Relaxed structures from a DFT study of Ru on Ni's site at the 1/2⟨110⟩ edge dislocation in Ni (Fm-3m)

They can include metastable forms and reference structures, such as a clean host or a free molecule. Learned potentials proposed many of the starting structures, and made any amorphous part.

The defect in the dipole's cell (Ni743Ru, net moment 478.8 μB), relaxed in RPBE with the first 504 atoms held:
744
Lattice="39.1815 0 0 0.065 24.6281 2.177 0 0 8.7077" pbc="T T T"
Ni 5.108 1.244 0.644
Ni 7.734 1.296 0.631
Ni 10.379 1.299 0.629
Ni 13.014 1.258 0.639
Ni 28.683 6.847 0.636
Ni 23.668 6.92 0.636
Ni 26.174 6.865 0.636
Ni 31.193 6.863 0.636
Ni 33.701 6.915 0.635
Ni 21.172 7.009 0.636
Ni 36.202 7.001 0.634
Ni 18.698 7.128 0.649
Ni 38.684 7.111 0.64
Ni 33.866 0.796 0.716
Ni 36.464 0.9 0.699
Ni 39.068 1.021 0.682
Ni 2.495 1.144 0.663
Ni 15.633 1.165 0.658
Ni 1.95 7.242 0.672
Ni 16.267 7.271 0.694
Ni 4.35 7.377 0.751
Ni 13.881 7.39 0.792
Ni 6.726 7.414 0.866
Ni 9.112 7.386 0.933
Ni 11.504 7.396 0.901
Ni 17.029 3.124 1.344
Ni 3.725 3.226 1.322
Ni 14.4 3.247 1.309
Ni 6.372 3.305 1.284
Ni 9.052 3.316 1.261
Ni 11.738 3.307 1.273
Ni 32.53 2.794 1.404
Ni 35.106 2.874 1.392
Ni 37.691 2.981 1.375
Ni 1.107 3.103 1.352
Ni 24.971 8.947 1.364
Ni 27.45 8.913 1.356
Ni 29.931 8.911 1.356
Ni 32.411 8.943 1.363
Ni 22.498 9.021 1.375
Ni 34.887 9.013 1.372
Ni 20.04 9.131 1.393
Ni 37.35 9.117 1.386
Ni 0.614 9.246 1.412
Ni 17.6 9.268 1.424
Ni 34.765 15.207 1.408
Ni 3.046 9.382 1.454
Ni 15.171 9.404 1.471
Ni 5.475 9.473 1.51
Ni 12.743 9.474 1.529
Ni 37.196 15.342 1.452
Ni 0.458 15.472 1.48
Ni 2.919 15.581 1.495
Ni 15.308 15.595 1.495
Ni 5.393 15.655 1.505
Ni 7.874 15.692 1.512
Ni 10.355 15.694 1.513
Ni 12.835 15.663 1.506
Ni 7.901 9.487 1.557
Ni 10.321 9.48 1.565
Ni 7.706 5.32 1.839
Ni 10.4 5.315 1.826
Ni 4.979 5.29 1.928
Ni 13.115 5.297 1.888
Ni 18.449 5.08 2.047
Ni 2.304 5.186 2.016
Ni 15.824 5.208 1.991
Ni 26.131 4.813 2.101
Ni 28.675 4.793 2.104
Ni 31.219 4.811 2.102
Ni 23.583 4.872 2.093
Ni 33.765 4.868 2.095
Ni 21.026 4.964 2.076
Ni 36.318 4.956 2.081
Ni 38.884 5.065 2.058
Ni 31.156 10.986 2.083
Ni 33.618 11.035 2.101
Ni 36.073 11.129 2.122
Ni 38.519 11.255 2.146
Ni 6.521 23.87 2.143
Ni 9.123 23.899 2.14
Ni 11.729 23.88 2.143
Ni 1.777 11.389 2.175
Ni 16.441 11.41 2.183
Ni 4.22 11.498 2.208
Ni 13.998 11.509 2.219
Ni 6.668 11.551 2.242
Ni 35.863 17.345 2.189
Ni 38.304 17.478 2.225
Ni 1.602 17.592 2.234
Ni 4.101 17.68 2.233
Ni 6.608 17.737 2.232
Ni 11.627 17.743 2.233
Ni 14.134 17.693 2.233
Ni 9.118 17.758 2.233
Ni 35.293 23.446 2.207
Ni 37.903 23.568 2.189
Ni 1.325 23.69 2.171
Ni 3.924 23.797 2.155
Ni 14.329 23.814 2.152
Ni 9.111 11.559 2.261
Ni 11.552 11.55 2.251
Ni 1.19 1.083 2.85
Ni 3.801 1.199 2.83
Ni 14.324 1.217 2.825
Ni 6.419 1.277 2.813
Ni 9.055 1.302 2.806
Ni 11.7 1.285 2.81
Ni 29.938 6.85 2.813
Ni 24.92 6.888 2.813
Ni 27.428 6.852 2.813
Ni 32.447 6.885 2.813
Ni 22.418 6.961 2.812
Ni 34.953 6.954 2.812
Ni 19.931 7.065 2.817
Ni 37.446 7.053 2.812
Ni 0.732 7.174 2.829
Ni 17.476 7.196 2.843
Ni 34.812 13.142 2.85
Ni 35.164 0.845 2.885
Ni 37.765 0.959 2.868
Ni 3.156 7.313 2.882
Ni 15.07 7.342 2.914
Ni 37.253 13.266 2.881
Ni 0.512 13.399 2.909
Ni 2.961 13.516 2.931
Ni 15.26 13.531 2.935
Ni 5.305 19.762 2.947
Ni 7.85 19.805 2.942
Ni 10.393 19.809 2.942
Ni 12.938 19.773 2.947
Ni 5.539 7.412 2.986
Ni 12.693 7.405 3.028
Ni 5.42 13.593 2.951
Ni 7.882 13.627 2.967
Ni 10.342 13.628 2.97
Ni 12.802 13.6 2.956
Ni 36.792 19.465 3.01
Ni 0.195 19.583 2.977
Ni 2.755 19.685 2.958
Ni 7.917 7.398 3.088
Ni 10.31 7.385 3.107
Ni 7.709 3.316 3.446
Ni 10.396 3.313 3.439
Ni 38.988 3.041 3.541
Ni 18.335 3.058 3.535
Ni 2.413 3.166 3.515
Ni 15.718 3.189 3.505
Ni 5.044 3.275 3.48
Ni 13.074 3.287 3.467
Ni 26.21 8.926 3.536
Ni 28.69 8.908 3.532
Ni 31.171 8.923 3.536
Ni 23.733 8.979 3.546
Ni 33.65 8.973 3.544
Ni 31.243 2.767 3.585
Ni 33.817 2.83 3.576
Ni 36.397 2.925 3.561
Ni 21.267 9.072 3.56
Ni 36.121 9.061 3.555
Ni 18.818 9.197 3.583
Ni 38.576 9.179 3.574
Ni 1.832 9.315 3.608
Ni 16.385 9.34 3.623
Ni 35.98 15.273 3.609
Ni 38.416 15.409 3.645
Ni 3.975 21.765 3.647
Ni 6.55 21.832 3.638
Ni 11.697 21.841 3.638
Ni 14.274 21.78 3.647
Ni 9.123 21.859 3.636
Ni 4.26 9.437 3.658
Ni 13.957 9.45 3.677
Ni 6.689 9.487 3.714
Ni 9.111 9.482 3.743
Ni 11.531 9.481 3.729
Ni 1.686 15.53 3.666
Ni 4.155 15.623 3.677
Ni 14.072 15.634 3.678
Ni 6.633 15.678 3.686
Ni 9.115 15.697 3.69
Ni 11.595 15.683 3.687
Ni 35.373 21.423 3.711
Ni 37.983 21.548 3.684
Ni 1.394 21.666 3.663
Ni 9.055 5.318 4.001
Ni 11.751 5.312 4.023
Ni 6.346 5.315 4.052
Ni 14.48 5.262 4.12
Ni 19.742 5.019 4.241
Ni 37.598 5.008 4.248
Ni 0.997 5.125 4.218
Ni 17.145 5.144 4.201
Ni 3.63 5.245 4.156
Ni 24.858 4.838 4.275
Ni 27.404 4.798 4.28
Ni 29.947 4.797 4.28
Ni 32.491 4.835 4.277
Ni 22.306 4.915 4.263
Ni 35.04 4.909 4.266
Ni 32.387 11.005 4.269
Ni 34.847 11.077 4.288
Ni 37.297 11.19 4.31
Ni 0.557 11.322 4.337
Ni 17.661 11.343 4.344
Ni 34.66 17.274 4.329
Ni 2.625 23.747 4.339
Ni 5.222 23.839 4.325
Ni 15.63 23.765 4.337
Ni 7.821 23.89 4.318
Ni 10.426 23.895 4.318
Ni 13.029 23.852 4.323
Ni 2.998 11.449 4.368
Ni 5.444 11.532 4.402
Ni 12.774 11.536 4.413
Ni 15.22 11.467 4.377
Ni 7.89 11.559 4.431
Ni 10.331 11.557 4.436
Ni 37.078 17.414 4.389
Ni 0.359 17.538 4.409
Ni 2.849 17.64 4.411
Ni 5.354 17.713 4.409
Ni 12.881 17.723 4.41
Ni 7.863 17.752 4.409
Ni 10.373 17.755 4.41
Ni 33.986 23.393 4.394
Ni 36.598 23.506 4.375
Ni 39.206 23.63 4.357
Ni 39.068 1.021 5.036
Ni 2.495 1.144 5.017
Ni 5.109 1.244 4.998
Ni 15.633 1.165 5.012
Ni 7.734 1.296 4.985
Ni 10.379 1.299 4.983
Ni 13.014 1.258 4.993
Ni 28.683 6.847 4.99
Ni 23.668 6.92 4.989
Ni 26.174 6.865 4.99
Ni 31.193 6.863 4.99
Ni 33.701 6.915 4.989
Ni 21.172 7.009 4.99
Ni 36.202 7.001 4.988
Ni 18.698 7.128 5.003
Ni 38.684 7.111 4.994
Ni 1.95 7.242 5.026
Ni 16.267 7.271 5.048
Ni 33.589 13.097 5.01
Ni 36.033 13.2 5.043
Ni 33.866 0.796 5.069
Ni 36.464 0.9 5.053
Ni 4.35 7.376 5.105
Ni 13.881 7.39 5.146
Ni 38.473 13.333 5.073
Ni 1.735 13.461 5.097
Ni 4.189 13.56 5.118
Ni 6.651 13.615 5.137
Ni 9.112 13.63 5.148
Ni 11.572 13.618 5.142
Ni 14.032 13.571 5.123
Ni 1.477 19.636 5.143
Ni 4.031 19.727 5.128
Ni 14.212 19.741 5.128
Ni 6.578 19.788 5.12
Ni 9.122 19.812 5.119
Ni 11.665 19.796 5.121
Ni 6.726 7.414 5.22
Ni 35.48 19.403 5.214
Ni 38.089 19.525 5.168
Ni 9.112 7.386 5.287
Ni 11.504 7.395 5.255
Ni 6.372 3.305 5.638
Ni 9.051 3.316 5.615
Ni 11.738 3.307 5.626
Ni 35.106 2.874 5.746
Ni 37.691 2.981 5.728
Ni 1.107 3.103 5.706
Ni 17.029 3.124 5.698
Ni 3.725 3.226 5.675
Ni 14.4 3.247 5.663
Ni 24.971 8.947 5.717
Ni 27.45 8.913 5.71
Ni 29.931 8.911 5.71
Ni 32.411 8.943 5.716
Ni 22.498 9.021 5.729
Ni 34.887 9.013 5.726
Ni 20.04 9.131 5.746
Ni 37.35 9.117 5.739
Ni 32.53 2.794 5.758
Ni 0.614 9.246 5.765
Ni 17.6 9.268 5.778
Ni 3.046 9.382 5.808
Ni 15.171 9.404 5.825
Ni 34.765 15.207 5.761
Ni 37.196 15.342 5.806
Ni 0.458 15.472 5.834
Ni 2.919 15.581 5.849
Ni 15.308 15.595 5.849
Ni 0.1 21.609 5.85
Ni 2.686 21.719 5.832
Ni 5.263 21.803 5.819
Ni 12.985 21.815 5.818
Ni 7.837 21.851 5.813
Ni 10.41 21.855 5.814
Ni 5.475 9.473 5.864
Ni 7.901 9.487 5.911
Ni 10.321 9.48 5.919
Ni 12.743 9.474 5.883
Ni 5.393 15.655 5.858
Ni 7.874 15.692 5.866
Ni 10.355 15.694 5.867
Ni 12.835 15.663 5.86
Ni 36.681 21.485 5.874
Ni 7.706 5.32 6.193
Ni 10.4 5.315 6.18
Ni 13.115 5.297 6.241
Ni 15.824 5.208 6.345
Ni 4.98 5.29 6.282
Ni 23.583 4.872 6.447
Ni 33.765 4.868 6.449
Ni 21.026 4.964 6.43
Ni 36.318 4.956 6.435
Ni 18.449 5.08 6.401
Ni 38.884 5.065 6.412
Ni 2.304 5.186 6.37
Ni 31.156 10.986 6.437
Ni 26.131 4.813 6.455
Ni 28.675 4.793 6.458
Ni 31.219 4.811 6.456
Ni 33.618 11.035 6.455
Ni 36.073 11.129 6.476
Ni 38.519 11.255 6.5
Ni 1.777 11.389 6.529
Ni 16.441 11.41 6.537
Ni 35.863 17.345 6.543
Ni 37.903 23.568 6.542
Ni 1.325 23.69 6.525
Ni 3.924 23.797 6.508
Ni 14.329 23.814 6.506
Ni 6.521 23.87 6.497
Ni 9.123 23.899 6.494
Ni 11.729 23.88 6.496
Ni 4.22 11.498 6.562
Ni 13.998 11.509 6.572
Ni 6.668 11.551 6.596
Ni 9.111 11.559 6.614
Ni 11.552 11.55 6.605
Ni 38.304 17.478 6.579
Ni 1.602 17.592 6.588
Ni 4.101 17.68 6.587
Ni 6.608 17.737 6.586
Ni 11.627 17.743 6.587
Ni 14.134 17.693 6.587
Ni 9.118 17.758 6.587
Ni 35.293 23.446 6.561
Ni 35.164 0.845 7.239
Ni 37.765 0.959 7.222
Ni 1.19 1.083 7.204
Ni 3.801 1.199 7.184
Ni 14.324 1.217 7.179
Ni 6.419 1.277 7.167
Ni 9.056 1.302 7.16
Ni 11.699 1.285 7.164
Ni 29.938 6.85 7.167
Ni 24.92 6.888 7.167
Ni 27.428 6.852 7.167
Ni 32.447 6.885 7.167
Ni 22.418 6.961 7.166
Ni 34.953 6.954 7.166
Ni 19.931 7.065 7.171
Ni 37.446 7.053 7.167
Ni 0.732 7.174 7.183
Ni 17.476 7.196 7.197
Ni 3.156 7.313 7.236
Ni 34.812 13.142 7.204
Ni 37.253 13.266 7.235
Ni 15.07 7.342 7.268
Ni 5.539 7.412 7.34
Ni 0.512 13.399 7.263
Ni 2.961 13.516 7.285
Ni 15.26 13.531 7.289
Ni 5.42 13.593 7.305
Ni 7.882 13.627 7.321
Ni 10.342 13.628 7.324
Ni 12.802 13.6 7.31
Ni 0.195 19.583 7.331
Ni 2.755 19.685 7.312
Ni 5.305 19.762 7.3
Ni 7.85 19.805 7.296
Ni 10.393 19.809 7.296
Ni 12.938 19.773 7.301
Ni 7.917 7.398 7.442
Ni 12.694 7.405 7.382
Ni 36.792 19.465 7.364
Ni 10.31 7.385 7.461
Ni 5.044 3.275 7.834
Ni 7.709 3.316 7.8
Ni 10.396 3.314 7.793
Ni 13.074 3.287 7.821
Ni 31.243 2.767 7.939
Ni 33.817 2.83 7.93
Ni 36.397 2.925 7.915
Ni 38.988 3.041 7.895
Ni 18.335 3.058 7.889
Ni 2.413 3.167 7.869
Ni 15.718 3.19 7.859
Ni 26.21 8.926 7.89
Ni 28.69 8.908 7.886
Ni 31.171 8.923 7.89
Ni 23.733 8.979 7.9
Ni 33.65 8.973 7.898
Ni 21.267 9.072 7.914
Ni 36.121 9.061 7.909
Ni 18.818 9.197 7.937
Ni 38.576 9.179 7.928
Ni 1.832 9.315 7.962
Ni 16.385 9.34 7.977
Ni 4.26 9.437 8.012
Ni 13.957 9.45 8.031
Ni 35.98 15.273 7.963
Ni 38.416 15.409 7.999
Ni 1.686 15.53 8.02
Ni 4.155 15.623 8.031
Ni 14.072 15.634 8.032
Ni 6.633 15.678 8.04
Ni 9.115 15.697 8.045
Ni 11.595 15.683 8.042
Ni 37.984 21.548 8.038
Ni 1.394 21.666 8.017
Ni 3.975 21.765 8.001
Ni 6.55 21.832 7.992
Ni 11.697 21.841 7.992
Ni 14.274 21.78 8.001
Ni 9.123 21.859 7.99
Ni 6.689 9.487 8.068
Ni 9.111 9.482 8.098
Ni 11.531 9.481 8.083
Ni 35.373 21.423 8.065
Ni 6.346 5.315 8.406
Ni 9.054 5.318 8.355
Ni 11.751 5.312 8.377
Ni 3.63 5.245 8.51
Ni 14.48 5.262 8.474
Ni 24.858 4.838 8.629
Ni 27.404 4.798 8.634
Ni 29.947 4.797 8.635
Ni 32.491 4.835 8.631
Ni 22.306 4.915 8.617
Ni 35.04 4.909 8.62
Ni 19.742 5.019 8.595
Ni 37.598 5.008 8.602
Ni 0.997 5.125 8.572
Ni 17.145 5.144 8.556
Ni 32.387 11.005 8.623
Ni 34.847 11.077 8.642
Ni 37.297 11.19 8.664
Ni 0.557 11.322 8.691
Ni 17.661 11.343 8.698
Ni 2.998 11.449 8.722
Ni 15.22 11.467 8.731
Ni 34.66 17.274 8.683
Ni 37.078 17.414 8.743
Ni 33.986 23.393 8.749
Ni 36.598 23.506 8.729
Ni 39.206 23.63 8.711
Ni 2.625 23.747 8.694
Ni 5.222 23.839 8.679
Ni 15.63 23.765 8.691
Ni 7.821 23.89 8.672
Ni 10.426 23.895 8.672
Ni 13.029 23.852 8.677
Ni 5.444 11.532 8.757
Ni 12.774 11.536 8.767
Ni 7.89 11.559 8.785
Ni 10.331 11.557 8.79
Ni 0.359 17.538 8.763
Ni 2.85 17.64 8.765
Ni 5.354 17.713 8.763
Ni 12.881 17.723 8.764
Ni 7.863 17.752 8.763
Ni 10.373 17.755 8.764
Ni 33.589 13.097 9.364
Ni 36.033 13.2 9.397
Ni 38.473 13.333 9.427
Ni 1.735 13.461 9.452
Ni 4.189 13.56 9.472
Ni 6.651 13.615 9.491
Ni 9.112 13.63 9.502
Ni 11.572 13.618 9.496
Ni 14.032 13.571 9.477
Ni 38.089 19.525 9.522
Ni 1.477 19.636 9.497
Ni 4.031 19.727 9.482
Ni 14.212 19.741 9.482
Ni 6.578 19.788 9.475
Ni 9.121 19.812 9.473
Ni 11.665 19.796 9.475
Ni 35.48 19.403 9.569
Ni 36.681 21.485 10.228
Ni 0.1 21.609 10.204
Ni 2.686 21.719 10.186
Ni 5.263 21.803 10.173
Ni 12.985 21.815 10.173
Ni 7.837 21.851 10.168
Ni 10.41 21.855 10.168
Ni 26.062 0.734 0.724
Ni 28.672 0.714 0.73
Ni 31.271 0.73 0.726
Ni 23.459 0.804 0.713
Ni 20.854 0.915 0.699
Ni 18.247 1.039 0.679
Ni 25.067 15.122 1.347
Ni 24.807 2.798 1.402
Ni 27.382 2.754 1.408
Ni 29.957 2.753 1.41
Ni 22.227 2.882 1.389
Ni 19.636 2.995 1.37
Ni 32.335 15.127 1.351
Ni 22.635 15.203 1.403
Ni 20.208 15.352 1.45
Ni 17.767 15.489 1.479
Ni 28.698 17.222 1.93
Ni 26.3 17.22 1.971
Ni 31.089 17.193 1.989
Ni 23.775 11.039 2.103
Ni 26.235 10.989 2.083
Ni 28.695 10.975 2.074
Ni 21.321 11.138 2.126
Ni 23.915 17.184 2.108
Ni 33.466 17.216 2.103
Ni 18.879 11.272 2.152
Ni 21.536 17.348 2.184
Ni 19.104 17.493 2.223
Ni 16.63 17.608 2.233
Ni 27.422 23.325 2.243
Ni 30.054 23.31 2.239
Ni 24.774 23.362 2.228
Ni 32.68 23.352 2.227
Ni 22.146 23.466 2.211
Ni 19.538 23.584 2.188
Ni 16.93 23.709 2.169
Ni 16.94 1.103 2.846
Ni 29.919 13.046 2.788
Ni 25.034 13.069 2.815
Ni 27.478 13.051 2.787
Ni 32.365 13.067 2.815
Ni 27.363 0.714 2.903
Ni 29.971 0.714 2.906
Ni 24.76 0.764 2.894
Ni 32.569 0.758 2.899
Ni 22.159 0.854 2.882
Ni 19.553 0.974 2.866
Ni 22.587 13.145 2.851
Ni 20.148 13.278 2.883
Ni 17.709 13.417 2.911
Ni 20.634 19.477 3.012
Ni 18.048 19.6 2.978
Ni 15.487 19.701 2.958
Ni 23.277 19.346 3.104
Ni 34.15 19.347 3.077
Ni 26.057 19.305 3.219
Ni 28.737 19.291 3.215
Ni 31.432 19.287 3.179
Ni 26.279 15.127 3.497
Ni 28.7 15.125 3.476
Ni 31.121 15.117 3.501
Ni 28.669 2.747 3.586
Ni 23.518 2.835 3.574
Ni 26.095 2.77 3.583
Ni 20.933 2.935 3.557
Ni 23.851 15.146 3.562
Ni 33.55 15.157 3.557
Ni 21.424 15.279 3.606
Ni 18.99 15.424 3.644
Ni 16.539 15.546 3.665
Ni 32.741 21.321 3.747
Ni 22.063 21.432 3.716
Ni 19.45 21.563 3.685
Ni 16.856 21.684 3.663
Ni 24.709 21.326 3.753
Ni 27.401 21.303 3.787
Ni 30.078 21.292 3.779
Ni 27.502 17.223 4.113
Ni 29.898 17.21 4.125
Ni 25.118 17.197 4.205
Ni 32.278 17.189 4.221
Ni 25.004 11.008 4.27
Ni 27.465 10.979 4.253
Ni 29.925 10.976 4.253
Ni 22.546 11.083 4.291
Ni 20.099 11.203 4.315
Ni 22.737 17.273 4.326
Ni 20.329 17.426 4.388
Ni 17.872 17.554 4.408
Ni 15.384 17.655 4.41
Ni 26.088 23.326 4.408
Ni 28.736 23.31 4.419
Ni 31.37 23.324 4.412
Ni 23.462 23.399 4.392
Ni 20.844 23.519 4.375
Ni 18.233 23.648 4.355
Ni 18.248 1.039 5.033
Ni 28.699 13.045 4.96
Ni 23.81 13.096 5.013
Ni 26.257 13.055 4.974
Ni 31.142 13.051 4.976
Ni 21.367 13.208 5.044
Ni 26.061 0.731 5.078
Ni 28.665 0.707 5.081
Ni 31.27 0.73 5.081
Ni 23.461 0.802 5.067
Ni 20.858 0.911 5.051
Ni 18.929 13.349 5.074
Ni 16.486 13.479 5.1
Ni 16.766 19.654 5.144
Ni 21.939 19.411 5.225
Ni 19.338 19.541 5.172
Ni 24.658 19.313 5.321
Ni 32.795 19.306 5.307
Ni 27.412 19.291 5.396
Ni 30.077 19.285 5.386
Ni 22.227 2.881 5.743
Ni 19.636 2.994 5.724
Ni 25.067 15.13 5.702
Ni 27.493 15.121 5.656
Ni 29.911 15.118 5.66
Ni 32.336 15.127 5.705
Ni 24.807 2.797 5.756
Ni 27.382 2.753 5.762
Ni 29.956 2.752 5.763
Ni 22.637 15.21 5.76
Ni 20.209 15.354 5.804
Ni 17.767 15.489 5.833
Ni 15.563 21.736 5.831
Ni 26.046 21.299 5.94
Ni 31.413 21.297 5.943
Ni 23.384 21.37 5.906
Ni 34.061 21.365 5.905
Ni 20.755 21.498 5.876
Ni 18.151 21.626 5.85
Ni 28.738 21.294 5.963
Ni 26.315 17.199 6.319
Ni 28.703 17.219 6.284
Ni 31.091 17.193 6.343
Ni 26.235 10.988 6.436
Ni 28.696 10.973 6.427
Ni 23.933 17.218 6.437
Ni 23.774 11.039 6.458
Ni 21.321 11.138 6.479
Ni 18.879 11.272 6.505
Ni 33.467 17.216 6.457
Ni 21.545 17.353 6.541
Ni 19.539 23.583 6.542
Ni 16.931 23.709 6.523
Ni 19.107 17.493 6.578
Ni 16.631 17.608 6.587
Ni 27.406 23.309 6.59
Ni 30.055 23.31 6.594
Ni 24.775 23.361 6.573
Ni 32.68 23.352 6.581
Ni 22.155 23.455 6.56
Ni 27.482 13.041 7.139
Ni 29.92 13.045 7.142
Ni 22.159 0.854 7.237
Ni 19.553 0.974 7.219
Ni 16.94 1.104 7.2
Ni 22.586 13.145 7.204
Ni 25.034 13.067 7.168
Ni 32.365 13.067 7.169
Ni 20.147 13.277 7.236
Ni 27.364 0.715 7.257
Ni 29.969 0.713 7.258
Ni 24.76 0.763 7.25
Ni 32.569 0.758 7.253
Ni 17.708 13.417 7.265
Ni 18.049 19.6 7.333
Ni 15.488 19.701 7.312
Ni 34.151 19.347 7.43
Ni 23.292 19.356 7.433
Ni 20.638 19.477 7.374
Ni 26.033 19.288 7.521
Ni 31.432 19.288 7.534
Ni 28.739 19.287 7.578
Ni 26.287 15.104 7.847
Ni 28.702 15.121 7.83
Ni 28.67 2.748 7.94
Ni 23.518 2.836 7.928
Ni 26.095 2.771 7.937
Ni 20.933 2.936 7.911
Ni 31.122 15.117 7.856
Ni 23.85 15.152 7.906
Ni 33.551 15.157 7.911
Ni 21.423 15.279 7.96
Ni 18.99 15.424 7.997
Ni 16.539 15.546 8.019
Ni 19.451 21.563 8.04
Ni 16.856 21.684 8.017
Ni 24.712 21.33 8.101
Ni 27.393 21.293 8.128
Ni 30.076 21.291 8.134
Ni 32.742 21.321 8.1
Ni 22.062 21.434 8.063
Ni 25.128 17.162 8.533
Ni 27.505 17.214 8.468
Ni 29.899 17.209 8.48
Ni 25.005 11.008 8.623
Ni 27.465 10.977 8.607
Ni 29.925 10.977 8.608
Ni 22.546 11.083 8.645
Ni 32.279 17.189 8.576
Ni 20.099 11.202 8.668
Ni 22.747 17.276 8.676
Ni 20.333 17.427 8.741
Ni 23.463 23.401 8.747
Ni 20.846 23.518 8.728
Ni 18.233 23.648 8.709
Ni 17.873 17.554 8.761
Ni 15.384 17.654 8.764
Ni 26.091 23.329 8.764
Ni 28.73 23.305 8.769
Ni 31.37 23.324 8.766
Ni 28.698 13.046 9.315
Ni 26.258 13.052 9.329
Ni 31.141 13.051 9.33
Ni 23.81 13.097 9.363
Ni 21.366 13.206 9.397
Ni 18.928 13.349 9.428
Ni 16.486 13.479 9.454
Ni 19.332 19.54 9.525
Ni 16.764 19.654 9.498
Ni 21.959 19.415 9.577
Ru 24.688 19.294 9.695
Ni 27.392 19.297 9.743
Ni 30.085 19.285 9.74
Ni 32.8 19.307 9.66
Ni 27.488 15.128 10.012
Ni 29.909 15.119 10.015
Ni 20.756 21.498 10.229
Ni 18.151 21.626 10.204
Ni 15.563 21.736 10.185
Ni 26.06 21.319 10.307
Ni 28.735 21.294 10.314
Ni 31.413 21.297 10.296
Ni 23.377 21.383 10.264
Ni 34.061 21.366 10.259
